Relaxed structures from a DFT study of the aqueous cleavage of the Al-N bond of Al(OH)2(H2O)-NHAl(OH)2(H2O) (a cluster model of AlN) by water (helped by NH3); 3 further explicit waters, hydrolysis

They can include metastable forms and fragments. Learned potentials proposed many of the starting structures.

The reactants' complex (2 Al, 20 H, 2 N and 10 O atoms, singlet), relaxed in B3LYP-D4 in a continuum of water:
34
pbc="F F F"
O -0.123 0.096 -2.342
Al -0.144 1.308 -1.054
O 1.451 1.833 -0.513
O -1.106 2.729 -1.44
N -0.87 0.36 0.444
Al 0.319 -0.505 1.671
O -0.349 -2.111 1.96
O 0.328 0.56 3.075
O 1.895 -0.657 0.883
O -0.872 -3.488 -0.269
N 1.355 -2.115 -1.434
O -2.195 -1.747 -2.035
O 1.063 2.984 1.975
O -1.355 4.051 1.012
H 0.011 0.393 -3.253
H 1.997 2.357 -1.116
H 0.866 -1.355 -1.96
H -1.957 2.588 -1.879
H -1.456 1.012 0.977
H 0.061 -2.661 2.642
H 0.892 0.323 3.823
H -1.528 -0.337 0.075
H 2.144 0.175 0.439
H -1.157 -4.393 -0.076
H -0.716 -3.045 0.613
H 0.657 -2.834 -1.167
H 1.723 -1.675 -0.554
H 2.107 -2.528 -1.991
H -1.789 -2.388 -1.414
H -1.487 -1.082 -2.193
H 0.81 2.171 2.476
H 1.293 2.63 1.082
H -0.526 3.715 1.425
H -1.343 3.636 0.118

The products' complex (2 Al, 20 H, 2 N and 10 O atoms, singlet), relaxed in B3LYP-D4 in a continuum of water:
34
pbc="F F F"
O 3.781 1.898 1.725
Al 2.519 0.975 0.949
O 1.821 -0.347 1.877
O 3.059 0.416 -0.625
N 0.975 2.121 0.689
Al -1.772 -0.726 0.529
O -1.467 0.887 -0.16
O -2.884 -1.693 -0.455
O -2.392 -0.438 2.162
O -0.98 0.689 -2.852
N 1.08 -1.077 -1.896
O -0.208 0.515 3.594
O -0.247 -1.604 0.472
O -2.679 -1.512 -3.129
H 3.611 2.267 2.602
H 2.416 -0.988 2.29
H 1.904 -0.535 -1.542
H 3.574 1.022 -1.175
H 0.116 1.625 0.362
H -2.147 1.559 -0.011
H -3.825 -1.627 -0.243
H 1.164 2.861 0.005
H -2.764 -1.196 2.634
H -1.167 0.84 -1.891
H -1.587 -0.053 -3.082
H 1.381 -1.854 -2.489
H 0.446 -0.441 -2.422
H 0.55 -1.423 -1.053
H 0.531 0.205 3.024
H -1.016 0.187 3.132
H 0.479 -1.215 1.007
H 0.713 2.598 1.558
H -2.756 -1.627 -2.141
H -2.227 -2.309 -3.443

A reactant or product on its own (11 H, 1 N and 4 O atoms, singlet), relaxed in B3LYP-D4 in a continuum of water:
16
pbc="F F F"
N 2.632 0.991 0.944
O -0.51 -0.014 -2.369
O -1.58 -0.6 1.204
O 0.853 -0.808 -0.036
O -3.017 0.086 -1.036
H 2.16 1.654 1.565
H 3.074 1.547 0.207
H 3.392 0.574 1.489
H 0.028 -0.301 -1.598
H -1.415 0.067 -1.998
H -1.821 -1.451 1.6
H -0.681 -0.738 0.812
H 1.28 -1.678 -0.033
H 1.543 -0.158 0.33
H -2.578 -0.153 -0.181
H -3.359 0.983 -0.9
